Relaxed structures: Pm-3m Sc3InN(100) on Fm-3m TiC(100)

1 cell of Sc3InN(100) on 2 of TiC(100), with [001] along [001]; the film is strained by −2.9% and −2.9% in the plane and +2.2% along its normal. The learned potential PET-MAD placed the film on the substrate, for up to three pairs of terminations. DFT then relaxed up to 6 Å on each side of the interface, with the rest of the substrate held and the rest of the film rigid, and the same atoms of each slab alone.

The interface (12 C, 3 In, 3 N, 9 Sc and 12 Ti atoms), relaxed in r2SCAN+rVV10:
39
Lattice="3.0589 3.0589 0 -3.0589 3.0589 0 0 0 38.4" pbc="T T F"
C -0.001 3.059 7.006
C 3.058 3.059 7.006
Ti 1.528 1.53 7.107
Ti 1.528 4.589 7.107
Ti -0.001 0.002 9.196
C 1.528 1.529 9.179
Ti -0.001 3.061 9.196
C 1.528 4.588 9.179
Ti -1.53 1.532 11.34
Ti 1.528 1.532 11.34
C 0 3.058 11.332
C 3.058 3.058 11.332
Ti -0.001 0.001 13.492
C -1.53 1.53 13.501
C 1.529 1.53 13.501
Ti -0.001 3.06 13.489
Ti -1.53 1.53 15.632
Ti 1.529 1.53 15.632
C 0 0.001 15.677
C 0 3.059 15.664
Ti 0 3.06 17.712
Ti 0 0 17.776
C -1.53 1.53 17.856
C 1.529 1.53 17.856
Sc -1.529 1.53 20.073
Sc 1.529 1.53 20.073
N 0 0.001 20.275
Sc 0 0.001 22.427
In 0 3.059 22.458
N 0 0 24.699
Sc -1.528 1.531 24.699
Sc 1.529 1.53 24.699
In 0.002 3.059 26.931
Sc -3.056 3.061 26.959
Sc -1.525 1.53 29.231
N -3.057 3.057 29.203
Sc -1.528 4.587 29.229
In 0 3.061 31.38
Sc 0 0.002 31.45

The strained slab of Pm-3m Sc3InN(100) alone (3 In, 3 N and 9 Sc atoms), relaxed in r2SCAN+rVV10:
15
Lattice="3.0589 3.0589 0 -3.0589 3.0589 0 0 0 25.6" pbc="T T F"
Sc -1.528 1.53 7.141
Sc -1.527 4.589 7.142
N -3.057 3.059 7.281
Sc -3.057 3.06 9.482
In 0.002 3.06 9.459
Sc -1.526 1.531 11.736
Sc 1.531 1.531 11.736
N -3.057 3.06 11.736
Sc -3.054 3.061 13.996
In 0.004 3.059 13.968
N -3.055 3.057 16.24
Sc -1.523 1.53 16.268
Sc -1.526 4.588 16.266
In 0.002 3.061 18.416
Sc 0.002 0.002 18.487

The interface (12 C, 3 In, 3 N, 9 Sc and 12 Ti atoms), relaxed in r2SCAN+rVV10:
39
Lattice="3.0589 3.0589 0 -3.0589 3.0589 0 0 0 38.4" pbc="T T F"
C -0.001 3.059 6.959
C 3.058 3.059 6.959
Ti 1.528 1.53 7.06
Ti 1.528 4.589 7.06
Ti -0.001 0.002 9.149
C 1.528 1.529 9.133
Ti -0.001 3.061 9.149
C 1.528 4.588 9.133
Ti -1.53 1.532 11.294
Ti 1.528 1.532 11.294
C 0 3.058 11.286
C 3.058 3.058 11.286
Ti -0.001 0.001 13.438
Ti -0.001 3.06 13.438
C -1.53 1.531 13.46
C 1.529 1.531 13.456
C -0.001 0.001 15.63
Ti -1.53 1.53 15.563
Ti 1.529 1.53 15.582
C -0.001 3.06 15.63
Ti -0.001 0.001 17.68
Ti -0.001 3.06 17.68
C 1.529 1.53 17.765
C -1.53 1.53 17.856
Sc -1.53 1.531 20.067
In 1.529 1.53 20.069
Sc -0.001 0.001 22.297
N -1.53 1.531 22.312
Sc -0.001 3.06 22.297
Sc -1.53 1.531 24.548
In 1.529 1.531 24.546
Sc 0 0.002 26.803
N -1.531 1.53 26.802
Sc -0.002 3.061 26.802
Sc -1.528 1.532 29.067
In 1.531 1.531 29.086
N 1.526 4.585 31.269
Sc -0.003 3.055 31.425
Sc 3.054 3.055 31.425

The strained slab of Pm-3m Sc3InN(100) alone (3 In, 3 N and 9 Sc atoms), relaxed in r2SCAN+rVV10:
15
Lattice="3.0589 3.0589 0 -3.0589 3.0589 0 0 0 25.6" pbc="T T F"
Sc -1.531 1.532 7.067
In 1.528 1.532 7.2
Sc -0.002 0.003 9.327
Sc -0.002 3.062 9.327
N -1.531 1.533 9.36
Sc -1.532 1.532 11.604
In 1.527 1.533 11.623
Sc -0.001 0.004 13.865
N -1.532 1.532 13.864
Sc -0.002 3.062 13.864
Sc -1.529 1.534 16.129
In 1.53 1.533 16.148
N 1.526 4.587 18.331
Sc -0.004 3.057 18.487
Sc 3.053 3.057 18.487
